Relaxed structures from a DFT study of Sb substituting for Si at the coincidence interface of tetragonal WSi2(110) with Ta-terminated WC-type TaN(0001)

They can include metastable forms and reference structures, such as a clean host or a free molecule. Learned potentials proposed many of the starting structures, and made any amorphous part.

A periodic cell (N27SbSi47Ta36W24), relaxed in r2SCAN with the first 30 atoms held:
135
Lattice="9.0291 0 0 4.4596 7.8509 0 -0.1231 0.2119 24.719" pbc="T T T"
Si 3.441 1.453 0.026
Si 12.507 6.702 0.018
N 5.983 5.327 20.612
N 1.55 2.692 20.703
N 4.555 2.67 20.68
N 7.56 2.696 20.681
N 3.017 5.288 20.718
N 9.033 5.284 20.68
N 4.517 7.924 20.723
N 7.547 7.917 20.694
N 10.522 7.92 20.73
Ta 7.423 4.5 22.035
Ta 6.108 1.781 22.132
Ta 4.52 4.399 22.071
Ta 9.045 6.99 22.148
Ta 6.052 7.072 22.096
Ta 3.102 1.817 22.225
Ta 9.1 1.89 22.154
Ta 10.508 4.349 22.18
Ta 12.052 7.009 22.234
Si 5.632 5.585 24.294
Si 10.167 2.918 24.442
Si 5.564 3.06 24.399
Si 10.132 5.704 24.447
Si 7.736 6.951 24.427
W 5.571 0.404 24.542
Si 7.836 1.638 24.463
W 3.317 4.338 24.533
W 1.064 0.369 24.561
W 7.966 4.25 24.55
Si 6.872 3.45 2.018
Si 4.601 4.755 2.038
Si 9.11 4.75 2.043
Si 2.336 0.814 2.117
Si 6.865 0.834 2.053
W 9.128 2.127 2.077
W 4.619 2.152 2.072
Si 2.343 3.453 2.053
W 6.847 6.056 2.059
W 11.341 6.062 2.087
Si 4.591 7.376 2.117
Si 9.082 7.37 2.056
W 1.248 0.175 4.347
W 5.758 0.18 4.33
Si 3.508 1.496 4.339
Si 8.018 1.498 4.322
Si 5.743 2.796 4.338
Si 10.247 2.793 4.319
W 3.48 4.106 4.325
W 7.992 4.105 4.328
Si 5.737 5.412 4.318
Si 10.243 5.415 4.346
Si 7.963 6.71 4.314
Si 12.475 6.714 4.344
Si 2.367 0.833 6.615
Si 6.893 0.835 6.579
W 4.629 2.142 6.598
W 9.149 2.147 6.591
Si 2.37 3.457 6.585
Si 6.889 3.458 6.604
Si 4.597 4.753 6.588
Si 9.117 4.753 6.598
W 6.854 6.072 6.581
W 11.375 6.072 6.604
Si 4.6 7.387 6.612
Si 9.118 7.385 6.59
W 5.78 0.178 8.84
Si 8.075 1.524 8.846
W 3.495 4.107 8.846
W 8.005 4.117 8.85
Si 5.754 5.433 8.817
Si 7.965 6.713 8.804
W 1.259 0.196 8.876
Si 3.506 1.494 8.881
Si 5.757 2.791 8.872
Si 10.287 2.818 8.877
Si 10.263 5.413 8.883
Si 12.504 6.726 8.892
Si 9.027 7.356 10.911
Si 4.639 4.781 10.954
W 4.612 2.136 11.117
W 9.245 2.314 11.11
W 11.404 5.999 11.137
W 6.861 6.065 11.083
Si 2.368 0.766 11.228
Si 2.475 3.452 11.239
Si 6.838 3.541 11.18
Si 9.095 4.847 11.235
Sb 6.989 0.828 11.344
Si 4.67 7.309 11.391
Ta 2.955 1.842 13.535
Ta 4.461 4.441 13.478
Ta 7.601 4.395 13.53
Ta 10.443 4.414 13.509
Ta 9.044 7.056 13.463
Ta 9.011 1.683 13.648
Ta 5.957 1.876 13.649
Ta 6.056 7.048 13.592
Ta 11.994 7.009 13.652
N 1.478 2.67 15.008
N 4.494 2.677 14.992
N 7.533 2.675 15.029
N 2.985 5.288 14.992
N 6.01 5.293 14.973
N 9.034 5.301 14.982
N 7.505 7.933 14.996
N 10.494 7.916 15.035
N 4.487 7.862 15.073
Ta 3.019 1.809 16.416
Ta 6.038 1.805 16.441
Ta 4.511 4.422 16.395
Ta 7.521 4.424 16.397
Ta 10.532 4.416 16.408
Ta 6.006 7.032 16.426
Ta 9.012 7.044 16.404
Ta 9.043 1.798 16.45
Ta 12.018 7.034 16.455
N 4.524 2.678 17.847
N 6.014 5.293 17.826
N 9.03 5.301 17.834
N 7.513 7.919 17.848
N 1.527 2.679 17.862
N 7.543 2.68 17.854
N 3.004 5.294 17.852
N 4.49 7.911 17.873
N 10.512 7.909 17.865
Ta 7.528 4.429 19.247
Ta 3.046 1.808 19.294
Ta 6.054 1.809 19.284
Ta 9.06 1.808 19.299
Ta 4.517 4.428 19.252
Ta 10.543 4.428 19.289
Ta 9.024 7.038 19.28
Ta 12.031 7.043 19.314
Ta 6.008 7.05 19.266

A periodic cell (N27SbSi47Ta36W24), relaxed in r2SCAN with the first 30 atoms held:
135
Lattice="9.0291 0 0 4.4596 7.8509 0 -0.1231 0.2119 24.719" pbc="T T T"
Si 3.441 1.453 0.026
Si 12.507 6.702 0.018
N 5.983 5.327 20.612
N 1.55 2.692 20.703
N 4.555 2.67 20.68
N 7.56 2.696 20.681
N 3.017 5.288 20.718
N 9.033 5.284 20.68
N 4.517 7.924 20.723
N 7.547 7.917 20.694
N 10.522 7.92 20.73
Ta 7.423 4.5 22.035
Ta 6.108 1.781 22.132
Ta 4.52 4.399 22.071
Ta 9.045 6.99 22.148
Ta 6.052 7.072 22.096
Ta 3.102 1.817 22.225
Ta 9.1 1.89 22.154
Ta 10.508 4.349 22.18
Ta 12.052 7.009 22.234
Si 5.632 5.585 24.294
Si 10.167 2.918 24.442
Si 5.564 3.06 24.399
Si 10.132 5.704 24.447
Si 7.736 6.951 24.427
W 5.571 0.404 24.542
Si 7.836 1.638 24.463
W 3.317 4.338 24.533
W 1.064 0.369 24.561
W 7.966 4.25 24.55
Si 6.867 3.449 2.018
Si 9.105 4.748 2.044
Si 4.596 4.754 2.039
Si 2.331 0.813 2.116
Si 6.861 0.833 2.054
W 9.123 2.126 2.078
W 4.614 2.151 2.072
Si 2.338 3.451 2.054
W 6.842 6.054 2.06
W 11.337 6.061 2.087
Si 4.587 7.374 2.117
Si 9.077 7.369 2.057
W 1.239 0.172 4.347
W 5.75 0.178 4.332
Si 3.5 1.494 4.336
Si 8.009 1.496 4.325
Si 5.735 2.793 4.339
Si 10.235 2.789 4.327
W 3.469 4.103 4.327
W 7.983 4.102 4.328
Si 5.729 5.409 4.319
Si 10.232 5.411 4.342
Si 7.955 6.707 4.316
Si 12.465 6.712 4.343
Si 2.358 0.832 6.606
Si 6.882 0.835 6.589
W 4.618 2.139 6.598
W 9.132 2.14 6.6
Si 2.353 3.451 6.585
Si 6.879 3.453 6.605
Si 4.587 4.748 6.588
Si 9.101 4.746 6.6
W 6.843 6.069 6.583
W 11.359 6.065 6.6
Si 4.588 7.388 6.605
Si 9.108 7.383 6.592
W 1.263 0.199 8.848
W 7.984 4.114 8.845
Si 5.74 5.433 8.826
Si 7.955 6.708 8.812
Si 12.467 6.714 8.84
W 5.781 0.182 8.861
Si 3.499 1.494 8.868
Si 8.027 1.509 8.922
Si 5.749 2.787 8.867
Si 10.259 2.805 8.889
W 3.474 4.102 8.852
Si 10.239 5.4 8.877
Si 4.644 4.696 10.948
Si 9.08 7.325 10.917
W 4.617 2.113 11.114
W 9.157 2.322 11.121
W 6.87 6.023 11.093
W 11.338 6.021 11.129
Si 2.495 0.745 11.229
Si 2.432 3.449 11.23
Si 6.843 3.44 11.2
Si 9.073 4.841 11.24
Si 6.794 0.811 11.297
Sb 4.565 7.449 11.398
Ta 2.976 1.859 13.537
Ta 4.475 4.448 13.47
Ta 7.62 4.403 13.529
Ta 10.447 4.421 13.512
Ta 9.051 7.078 13.463
Ta 6.016 1.87 13.585
Ta 6.1 7.036 13.631
Ta 9.034 1.675 13.663
Ta 11.944 7.038 13.656
N 1.493 2.678 15.015
N 4.52 2.675 14.973
N 7.55 2.677 15.019
N 2.99 5.295 14.989
N 6.023 5.294 14.978
N 9.04 5.307 14.988
N 7.519 7.939 15.008
N 10.497 7.929 15.031
N 4.491 7.863 15.082
Ta 3.031 1.813 16.416
Ta 6.045 1.812 16.426
Ta 4.52 4.423 16.39
Ta 7.529 4.426 16.397
Ta 10.54 4.42 16.408
Ta 6.01 7.035 16.435
Ta 9.019 7.049 16.407
Ta 9.052 1.8 16.453
Ta 12.026 7.035 16.456
N 4.532 2.68 17.842
N 6.018 5.293 17.827
N 9.036 5.303 17.834
N 1.534 2.682 17.863
N 7.545 2.682 17.851
N 3.01 5.296 17.852
N 4.494 7.913 17.875
N 7.519 7.922 17.851
N 10.517 7.913 17.863
Ta 7.531 4.43 19.246
Ta 3.05 1.809 19.294
Ta 6.057 1.81 19.28
Ta 9.062 1.809 19.3
Ta 4.52 4.429 19.25
Ta 10.546 4.43 19.289
Ta 9.027 7.04 19.281
Ta 12.033 7.045 19.314
Ta 6.011 7.051 19.268

A periodic cell (N27SbSi47Ta36W24), relaxed in r2SCAN with the first 30 atoms held:
135
Lattice="9.0291 0 0 4.4596 7.8509 0 -0.1231 0.2119 24.719" pbc="T T T"
Si 3.441 1.453 0.026
Si 12.507 6.702 0.018
N 5.983 5.327 20.612
N 1.55 2.692 20.703
N 4.555 2.67 20.68
N 7.56 2.696 20.681
N 3.017 5.288 20.718
N 9.033 5.284 20.68
N 4.517 7.924 20.723
N 7.547 7.917 20.694
N 10.522 7.92 20.73
Ta 7.423 4.5 22.035
Ta 6.108 1.781 22.132
Ta 4.52 4.399 22.071
Ta 9.045 6.99 22.148
Ta 6.052 7.072 22.096
Ta 3.102 1.817 22.225
Ta 9.1 1.89 22.154
Ta 10.508 4.349 22.18
Ta 12.052 7.009 22.234
Si 5.632 5.585 24.294
Si 10.167 2.918 24.442
Si 5.564 3.06 24.399
Si 10.132 5.704 24.447
Si 7.736 6.951 24.427
W 5.571 0.404 24.542
Si 7.836 1.638 24.463
W 3.317 4.338 24.533
W 1.064 0.369 24.561
W 7.966 4.25 24.55
Si 6.857 3.449 2.018
Si 9.094 4.748 2.046
Si 4.586 4.753 2.039
Si 2.321 0.812 2.116
Si 6.85 0.832 2.054
W 9.112 2.125 2.078
W 4.603 2.151 2.075
Si 2.327 3.451 2.052
W 6.832 6.054 2.059
W 11.326 6.06 2.087
Si 4.576 7.374 2.118
Si 9.067 7.369 2.055
W 1.218 0.172 4.349
W 5.729 0.176 4.332
Si 3.479 1.493 4.339
Si 7.986 1.493 4.318
Si 5.714 2.792 4.34
Si 10.215 2.788 4.324
W 3.45 4.103 4.326
W 7.963 4.101 4.331
Si 5.71 5.41 4.317
Si 10.214 5.412 4.346
Si 7.935 6.707 4.315
Si 12.445 6.711 4.345
Si 2.324 0.825 6.616
Si 6.848 0.829 6.587
W 4.585 2.138 6.601
W 9.097 2.136 6.594
Si 6.847 3.45 6.606
Si 2.326 3.452 6.575
Si 9.07 4.749 6.603
Si 4.561 4.751 6.58
W 6.815 6.069 6.584
W 11.335 6.064 6.606
Si 4.558 7.385 6.615
Si 9.079 7.38 6.592
Si 10.183 2.782 8.82
W 3.452 4.107 8.831
Si 5.708 5.431 8.809
Si 7.912 6.707 8.82
W 1.209 0.198 8.882
W 5.736 0.174 8.851
Si 3.464 1.478 8.876
Si 7.965 1.49 8.903
Si 5.707 2.784 8.884
W 7.949 4.114 8.855
Si 10.208 5.414 8.877
Si 12.457 6.737 8.892
Si 4.605 4.88 10.93
Si 9.035 7.348 10.923
W 4.62 2.041 11.131
W 8.993 2.249 11.104
W 6.779 6.035 11.1
W 11.336 6.091 11.132
Si 6.747 3.454 11.218
Si 2.342 0.645 11.319
Si 6.871 0.771 11.267
Sb 2.373 3.404 11.259
Si 8.982 4.867 11.255
Si 4.534 7.463 11.401
Ta 7.627 4.421 13.54
Ta 4.535 4.457 13.459
Ta 9.062 7.092 13.465
Ta 9.099 1.671 13.641
Ta 3.053 1.825 13.595
Ta 6.082 1.868 13.559
Ta 10.445 4.468 13.574
Ta 12.011 7.048 13.622
Ta 6.062 7.052 13.598
N 1.529 2.687 15.024
N 4.564 2.674 14.977
N 7.584 2.677 15.009
N 3.014 5.309 14.986
N 6.045 5.3 14.971
N 9.045 5.321 15.012
N 7.539 7.939 15.011
N 10.529 7.935 15.012
N 4.516 7.864 15.075
Ta 3.051 1.817 16.429
Ta 6.068 1.815 16.418
Ta 9.073 1.806 16.446
Ta 4.538 4.426 16.388
Ta 7.546 4.428 16.4
Ta 10.559 4.427 16.421
Ta 6.027 7.04 16.43
Ta 12.043 7.04 16.447
Ta 9.036 7.054 16.408
N 4.548 2.684 17.842
N 7.56 2.683 17.848
N 6.03 5.297 17.825
N 9.047 5.307 17.839
N 1.546 2.684 17.867
N 3.024 5.301 17.851
N 4.507 7.916 17.87
N 7.531 7.923 17.852
N 10.531 7.916 17.858
Ta 4.528 4.431 19.25
Ta 7.537 4.431 19.247
Ta 3.057 1.81 19.297
Ta 6.064 1.812 19.278
Ta 9.069 1.81 19.298
Ta 10.553 4.432 19.292
Ta 9.034 7.042 19.281
Ta 12.04 7.047 19.311
Ta 6.017 7.053 19.267

A periodic cell (N27SbSi47Ta36W24), relaxed in r2SCAN with the first 30 atoms held:
135
Lattice="9.0291 0 0 4.4596 7.8509 0 -0.1231 0.2119 24.719" pbc="T T T"
Si 3.441 1.453 0.026
Si 12.507 6.702 0.018
N 5.983 5.327 20.612
N 1.55 2.692 20.703
N 4.555 2.67 20.68
N 7.56 2.696 20.681
N 3.017 5.288 20.718
N 9.033 5.284 20.68
N 4.517 7.924 20.723
N 7.547 7.917 20.694
N 10.522 7.92 20.73
Ta 7.423 4.5 22.035
Ta 6.108 1.781 22.132
Ta 4.52 4.399 22.071
Ta 9.045 6.99 22.148
Ta 6.052 7.072 22.096
Ta 3.102 1.817 22.225
Ta 9.1 1.89 22.154
Ta 10.508 4.349 22.18
Ta 12.052 7.009 22.234
Si 5.632 5.585 24.294
Si 10.167 2.918 24.442
Si 5.564 3.06 24.399
Si 10.132 5.704 24.447
Si 7.736 6.951 24.427
W 5.571 0.404 24.542
Si 7.836 1.638 24.463
W 3.317 4.338 24.533
W 1.064 0.369 24.561
W 7.966 4.25 24.55
Si 6.869 3.448 2.018
Si 9.108 4.748 2.044
Si 4.598 4.754 2.039
Si 2.333 0.812 2.116
Si 6.863 0.832 2.054
W 9.125 2.126 2.077
W 4.616 2.151 2.071
Si 2.34 3.451 2.055
W 6.844 6.054 2.059
W 11.339 6.06 2.086
Si 4.588 7.374 2.117
Si 9.079 7.369 2.057
W 1.242 0.17 4.346
W 5.754 0.177 4.332
Si 3.501 1.491 4.332
Si 8.013 1.494 4.324
Si 5.738 2.792 4.337
Si 10.24 2.788 4.327
W 3.474 4.102 4.325
W 7.988 4.101 4.326
Si 5.732 5.408 4.319
Si 10.239 5.412 4.345
Si 7.959 6.706 4.316
Si 12.47 6.711 4.345
Si 2.358 0.826 6.612
Si 6.89 0.828 6.59
W 4.617 2.135 6.589
W 9.137 2.14 6.597
Si 2.361 3.451 6.587
Si 6.887 3.451 6.594
Si 9.114 4.749 6.595
Si 4.59 4.751 6.588
W 6.85 6.066 6.58
W 11.371 6.065 6.605
Si 4.592 7.384 6.613
Si 9.116 7.381 6.596
Si 5.72 2.762 8.807
W 8.011 4.118 8.824
Si 5.749 5.43 8.822
Si 7.962 6.709 8.812
W 1.255 0.186 8.857
W 5.788 0.18 8.861
Si 3.489 1.481 8.874
Si 8.041 1.492 8.925
Si 10.274 2.804 8.875
W 3.489 4.097 8.861
Si 10.258 5.409 8.879
Si 12.497 6.736 8.891
Si 9.053 7.368 10.918
Si 4.562 4.917 10.962
W 4.572 2.043 11.128
W 9.247 2.254 11.104
W 11.381 6.043 11.133
W 6.84 6.102 11.088
Si 2.361 0.746 11.223
Si 2.472 3.444 11.237
Si 9.129 4.886 11.238
Sb 6.807 3.415 11.254
Si 6.908 0.693 11.358
Si 4.581 7.468 11.404
Ta 2.971 1.845 13.538
Ta 4.462 4.438 13.476
Ta 10.454 4.42 13.514
Ta 9.051 7.084 13.46
Ta 9.006 1.673 13.64
Ta 5.996 1.824 13.617
Ta 7.631 4.45 13.591
Ta 11.99 7.035 13.636
Ta 6.044 7.055 13.582
N 1.486 2.674 15.007
N 4.509 2.672 14.982
N 7.54 2.675 15.027
N 2.992 5.291 14.985
N 6.018 5.305 14.979
N 9.051 5.315 15.007
N 7.508 7.938 14.993
N 10.5 7.923 15.029
N 4.487 7.866 15.073
Ta 3.025 1.812 16.415
Ta 6.042 1.812 16.433
Ta 9.049 1.802 16.448
Ta 4.518 4.424 16.391
Ta 7.527 4.428 16.409
Ta 10.54 4.42 16.41
Ta 6.009 7.037 16.425
Ta 9.017 7.05 16.407
Ta 12.024 7.035 16.452
N 4.529 2.681 17.844
N 6.016 5.297 17.828
N 9.036 5.305 17.838
N 7.517 7.921 17.847
N 1.531 2.681 17.861
N 7.546 2.681 17.854
N 3.009 5.296 17.851
N 4.493 7.913 17.871
N 10.517 7.912 17.863
Ta 7.53 4.431 19.249
Ta 3.048 1.809 19.294
Ta 6.056 1.81 19.282
Ta 9.062 1.809 19.299
Ta 4.519 4.429 19.251
Ta 10.545 4.43 19.29
Ta 9.027 7.04 19.281
Ta 12.033 7.045 19.313
Ta 6.01 7.052 19.266

A periodic cell (N27SbSi47Ta36W24), relaxed in r2SCAN with the first 30 atoms held:
135
Lattice="9.0291 0 0 4.4596 7.8509 0 -0.1231 0.2119 24.719" pbc="T T T"
Si 3.441 1.453 0.026
Si 12.507 6.702 0.018
N 5.983 5.327 20.612
N 1.55 2.692 20.703
N 4.555 2.67 20.68
N 7.56 2.696 20.681
N 3.017 5.288 20.718
N 9.033 5.284 20.68
N 4.517 7.924 20.723
N 7.547 7.917 20.694
N 10.522 7.92 20.73
Ta 7.423 4.5 22.035
Ta 6.108 1.781 22.132
Ta 4.52 4.399 22.071
Ta 9.045 6.99 22.148
Ta 6.052 7.072 22.096
Ta 3.102 1.817 22.225
Ta 9.1 1.89 22.154
Ta 10.508 4.349 22.18
Ta 12.052 7.009 22.234
Si 5.632 5.585 24.294
Si 10.167 2.918 24.442
Si 5.564 3.06 24.399
Si 10.132 5.704 24.447
Si 7.736 6.951 24.427
W 5.571 0.404 24.542
Si 7.836 1.638 24.463
W 3.317 4.338 24.533
W 1.064 0.369 24.561
W 7.966 4.25 24.55
Si 6.858 3.45 2.016
Si 9.095 4.75 2.045
Si 4.586 4.755 2.038
Si 2.321 0.814 2.114
Si 6.85 0.833 2.054
W 9.112 2.126 2.077
W 4.604 2.152 2.072
Si 2.327 3.452 2.052
W 6.831 6.055 2.058
W 11.326 6.061 2.084
Si 4.575 7.375 2.116
Si 9.067 7.37 2.055
W 1.218 0.173 4.343
W 5.73 0.179 4.33
Si 3.48 1.496 4.333
Si 7.988 1.497 4.322
Si 5.717 2.796 4.333
Si 10.215 2.791 4.324
W 3.45 4.104 4.325
W 7.963 4.104 4.325
Si 5.709 5.411 4.318
Si 10.213 5.414 4.344
Si 7.935 6.708 4.314
Si 12.444 6.712 4.339
Si 2.323 0.83 6.599
Si 6.853 0.835 6.588
W 4.591 2.143 6.589
W 9.1 2.145 6.596
Si 2.322 3.456 6.58
Si 6.85 3.455 6.602
Si 9.071 4.749 6.602
Si 4.556 4.752 6.587
W 6.814 6.067 6.58
W 11.331 6.068 6.602
Si 4.549 7.383 6.594
Si 9.079 7.382 6.591
W 1.203 0.189 8.807
Si 3.48 1.506 8.812
W 7.949 4.119 8.846
Si 5.7 5.434 8.815
Si 7.914 6.71 8.828
W 5.741 0.183 8.862
Si 7.984 1.496 8.914
Si 5.717 2.791 8.872
Si 10.208 2.809 8.884
W 3.431 4.102 8.853
Si 10.207 5.41 8.87
Si 12.456 6.735 8.888
Si 4.591 4.769 10.926
Si 9.1 7.319 10.937
W 4.601 2.127 11.111
W 9.027 2.315 11.12
W 6.779 5.991 11.106
W 11.339 6.05 11.132
Si 2.421 3.521 11.243
Si 6.755 3.456 11.216
Si 9.03 4.836 11.238
Sb 2.253 0.786 11.283
Si 6.892 0.793 11.269
Si 4.463 7.287 11.485
Ta 7.638 4.413 13.53
Ta 10.467 4.426 13.523
Ta 4.513 4.465 13.456
Ta 9.057 7.076 13.475
Ta 9.093 1.668 13.643
Ta 3.076 1.89 13.619
Ta 6.075 1.867 13.556
Ta 6.071 7.027 13.63
Ta 11.983 7.049 13.643
N 1.528 2.689 15.025
N 4.566 2.681 14.985
N 7.584 2.673 15.005
N 3.012 5.304 14.984
N 6.04 5.295 14.98
N 9.053 5.311 14.994
N 7.541 7.937 15.021
N 10.522 7.935 15.022
N 4.512 7.859 15.076
Ta 3.049 1.814 16.436
Ta 6.068 1.814 16.42
Ta 9.072 1.803 16.448
Ta 4.539 4.426 16.391
Ta 7.548 4.425 16.396
Ta 10.558 4.425 16.412
Ta 6.027 7.039 16.438
Ta 9.035 7.05 16.41
Ta 12.04 7.037 16.452
N 4.549 2.683 17.845
N 7.56 2.682 17.847
N 6.03 5.295 17.826
N 9.048 5.304 17.836
N 1.544 2.684 17.867
N 3.022 5.298 17.851
N 4.506 7.915 17.873
N 7.532 7.922 17.856
N 10.53 7.915 17.86
Ta 7.538 4.43 19.246
Ta 3.056 1.81 19.299
Ta 6.064 1.811 19.279
Ta 9.068 1.81 19.299
Ta 4.527 4.43 19.251
Ta 10.552 4.431 19.291
Ta 9.034 7.04 19.282
Ta 12.039 7.046 19.313
Ta 6.017 7.052 19.269

A periodic cell (N27SbSi47Ta36W24), relaxed in r2SCAN with the first 30 atoms held:
135
Lattice="9.0291 0 0 4.4596 7.8509 0 -0.1231 0.2119 24.719" pbc="T T T"
Si 3.441 1.453 0.026
Si 12.507 6.702 0.018
N 5.983 5.327 20.612
N 1.55 2.692 20.703
N 4.555 2.67 20.68
N 7.56 2.696 20.681
N 3.017 5.288 20.718
N 9.033 5.284 20.68
N 4.517 7.924 20.723
N 7.547 7.917 20.694
N 10.522 7.92 20.73
Ta 7.423 4.5 22.035
Ta 6.108 1.781 22.132
Ta 4.52 4.399 22.071
Ta 9.045 6.99 22.148
Ta 6.052 7.072 22.096
Ta 3.102 1.817 22.225
Ta 9.1 1.89 22.154
Ta 10.508 4.349 22.18
Ta 12.052 7.009 22.234
Si 5.632 5.585 24.294
Si 10.167 2.918 24.442
Si 5.564 3.06 24.399
Si 10.132 5.704 24.447
Si 7.736 6.951 24.427
W 5.571 0.404 24.542
Si 7.836 1.638 24.463
W 3.317 4.338 24.533
W 1.064 0.369 24.561
W 7.966 4.25 24.55
Si 6.859 3.45 2.017
Si 4.589 4.755 2.038
Si 9.098 4.75 2.043
Si 2.324 0.815 2.115
Si 6.853 0.834 2.054
W 9.115 2.127 2.077
W 4.607 2.152 2.072
Si 2.33 3.453 2.052
W 6.835 6.055 2.058
W 11.329 6.062 2.084
Si 4.58 7.376 2.116
Si 9.07 7.371 2.055
W 1.225 0.175 4.345
W 5.735 0.18 4.33
Si 3.485 1.496 4.337
Si 7.994 1.498 4.323
Si 5.718 2.794 4.336
Si 10.221 2.791 4.324
W 3.455 4.106 4.325
W 7.968 4.104 4.325
Si 5.715 5.412 4.319
Si 10.22 5.415 4.341
Si 7.94 6.71 4.314
Si 12.454 6.716 4.336
Si 2.332 0.832 6.614
Si 6.86 0.836 6.589
W 4.595 2.14 6.598
W 9.109 2.146 6.596
Si 2.335 3.453 6.581
Si 6.85 3.451 6.594
Si 9.078 4.75 6.589
Si 4.564 4.753 6.588
W 6.823 6.071 6.58
W 11.347 6.075 6.593
Si 4.567 7.391 6.607
Si 9.085 7.388 6.591
W 7.947 4.109 8.818
Si 5.711 5.434 8.815
Si 10.255 5.431 8.801
Si 7.92 6.72 8.823
W 1.224 0.198 8.851
W 5.75 0.18 8.867
Si 3.461 1.496 8.87
Si 7.989 1.498 8.908
Si 5.717 2.789 8.876
Si 10.23 2.799 8.881
W 3.444 4.101 8.853
Si 12.479 6.746 8.89
Si 4.579 4.835 10.931
Si 8.991 7.495 10.949
W 4.585 2.116 11.113
W 9.111 2.201 11.098
W 6.736 6.088 11.1
W 11.416 6.068 11.126
Si 2.282 0.769 11.245
Sb 9.065 4.854 11.242
Si 6.903 0.776 11.277
Si 2.475 3.423 11.261
Si 6.701 3.439 11.262
Si 4.542 7.438 11.421
Ta 4.508 4.454 13.455
Ta 9.061 7.085 13.487
Ta 9.066 1.67 13.649
Ta 3.022 1.849 13.555
Ta 6.052 1.861 13.566
Ta 7.591 4.401 13.579
Ta 10.506 4.413 13.569
Ta 12.002 7.048 13.627
Ta 6.06 7.067 13.593
N 1.521 2.679 15.022
N 4.544 2.671 14.969
N 7.564 2.673 15.021
N 3.01 5.298 14.987
N 6.037 5.302 14.975
N 9.053 5.312 15.008
N 7.533 7.936 15.005
N 10.519 7.929 15.02
N 4.506 7.865 15.079
Ta 3.045 1.811 16.421
Ta 6.058 1.811 16.422
Ta 4.533 4.424 16.388
Ta 7.542 4.426 16.407
Ta 10.553 4.422 16.421
Ta 6.022 7.038 16.43
Ta 9.031 7.048 16.41
Ta 9.065 1.801 16.451
Ta 12.038 7.037 16.451
N 4.542 2.681 17.841
N 6.026 5.296 17.827
N 9.045 5.304 17.84
N 1.542 2.68 17.866
N 7.555 2.68 17.852
N 3.021 5.298 17.852
N 4.503 7.913 17.872
N 7.527 7.922 17.851
N 10.527 7.914 17.86
Ta 4.525 4.429 19.25
Ta 7.535 4.43 19.249
Ta 3.054 1.809 19.295
Ta 6.061 1.81 19.28
Ta 9.067 1.809 19.3
Ta 10.551 4.43 19.293
Ta 9.032 7.04 19.282
Ta 12.038 7.045 19.313
Ta 6.015 7.052 19.267

A periodic cell (N27SbSi47Ta36W24), relaxed in r2SCAN with the first 30 atoms held:
135
Lattice="9.0291 0 0 4.4596 7.8509 0 -0.1231 0.2119 24.719" pbc="T T T"
Si 3.441 1.453 0.026
Si 12.507 6.702 0.018
N 5.983 5.327 20.612
N 1.55 2.692 20.703
N 4.555 2.67 20.68
N 7.56 2.696 20.681
N 3.017 5.288 20.718
N 9.033 5.284 20.68
N 4.517 7.924 20.723
N 7.547 7.917 20.694
N 10.522 7.92 20.73
Ta 7.423 4.5 22.035
Ta 6.108 1.781 22.132
Ta 4.52 4.399 22.071
Ta 9.045 6.99 22.148
Ta 6.052 7.072 22.096
Ta 3.102 1.817 22.225
Ta 9.1 1.89 22.154
Ta 10.508 4.349 22.18
Ta 12.052 7.009 22.234
Si 5.632 5.585 24.294
Si 10.167 2.918 24.442
Si 5.564 3.06 24.399
Si 10.132 5.704 24.447
Si 7.736 6.951 24.427
W 5.571 0.404 24.542
Si 7.836 1.638 24.463
W 3.317 4.338 24.533
W 1.064 0.369 24.561
W 7.966 4.25 24.55
Si 2.331 3.452 2.045
Si 6.865 3.451 2.016
Si 4.593 4.756 2.034
Si 9.103 4.752 2.043
Si 2.328 0.816 2.115
Si 6.859 0.836 2.052
W 9.12 2.129 2.079
W 4.611 2.154 2.074
W 6.841 6.058 2.058
W 11.334 6.064 2.088
Si 4.584 7.379 2.116
Si 9.077 7.374 2.052
W 1.234 0.179 4.348
W 5.749 0.186 4.334
Si 3.494 1.499 4.338
Si 8.006 1.502 4.325
Si 5.731 2.795 4.337
Si 10.228 2.793 4.328
W 3.457 4.104 4.316
W 7.979 4.108 4.33
Si 5.728 5.418 4.302
Si 10.229 5.418 4.345
Si 7.958 6.718 4.301
Si 12.458 6.72 4.342
Si 4.541 4.736 6.499
W 6.863 6.09 6.541
Si 2.35 0.843 6.618
Si 6.873 0.841 6.591
W 9.122 2.149 6.605
W 4.609 2.152 6.608
Si 2.338 3.455 6.601
Si 6.881 3.452 6.603
Si 9.102 4.756 6.605
W 11.36 6.073 6.615
Si 4.576 7.408 6.607
Si 9.106 7.394 6.588
Sb 5.695 5.425 8.836
Si 8.006 6.754 8.834
W 5.754 0.184 8.872
W 1.238 0.251 8.879
Si 3.47 1.508 8.901
Si 8.017 1.513 8.941
Si 5.743 2.704 8.9
Si 10.245 2.814 8.908
W 3.418 4.081 8.89
W 8.019 4.103 8.865
Si 10.239 5.404 8.904
Si 12.404 6.8 8.915
Si 9.059 7.381 10.965
W 4.605 2.106 11.144
W 9.132 2.281 11.137
Si 4.555 4.785 11.08
Si 2.413 3.434 11.245
Si 6.8 3.453 11.239
W 6.838 6.066 11.159
W 11.365 6.057 11.152
Si 2.332 0.752 11.266
Si 6.92 0.789 11.333
Si 9.065 4.853 11.256
Si 4.558 7.45 11.439
Ta 4.476 4.433 13.527
Ta 7.623 4.41 13.542
Ta 10.451 4.419 13.519
Ta 9.054 7.07 13.48
Ta 2.994 1.848 13.551
Ta 6.029 1.866 13.583
Ta 6.056 7.045 13.604
Ta 11.992 7.037 13.638
Ta 9.05 1.66 13.652
N 1.5 2.674 15.015
N 4.53 2.661 14.985
N 7.556 2.672 15.015
N 2.992 5.296 14.996
N 6.024 5.293 14.982
N 9.045 5.304 14.995
N 7.52 7.933 15.002
N 10.511 7.925 15.024
N 4.494 7.857 15.083
Ta 3.034 1.808 16.421
Ta 6.051 1.807 16.427
Ta 4.523 4.42 16.404
Ta 7.533 4.423 16.401
Ta 10.544 4.418 16.413
Ta 6.015 7.032 16.433
Ta 9.023 7.046 16.408
Ta 9.056 1.798 16.45
Ta 12.028 7.032 16.454
N 4.535 2.676 17.846
N 6.022 5.293 17.83
N 9.039 5.301 17.836
N 1.536 2.679 17.864
N 7.55 2.679 17.851
N 3.011 5.295 17.855
N 4.497 7.911 17.874
N 7.522 7.919 17.851
N 10.52 7.91 17.862
Ta 7.533 4.429 19.248
Ta 3.051 1.807 19.296
Ta 6.058 1.809 19.281
Ta 9.064 1.808 19.299
Ta 4.522 4.428 19.254
Ta 10.547 4.428 19.291
Ta 9.029 7.039 19.281
Ta 12.034 7.044 19.314
Ta 6.012 7.05 19.268
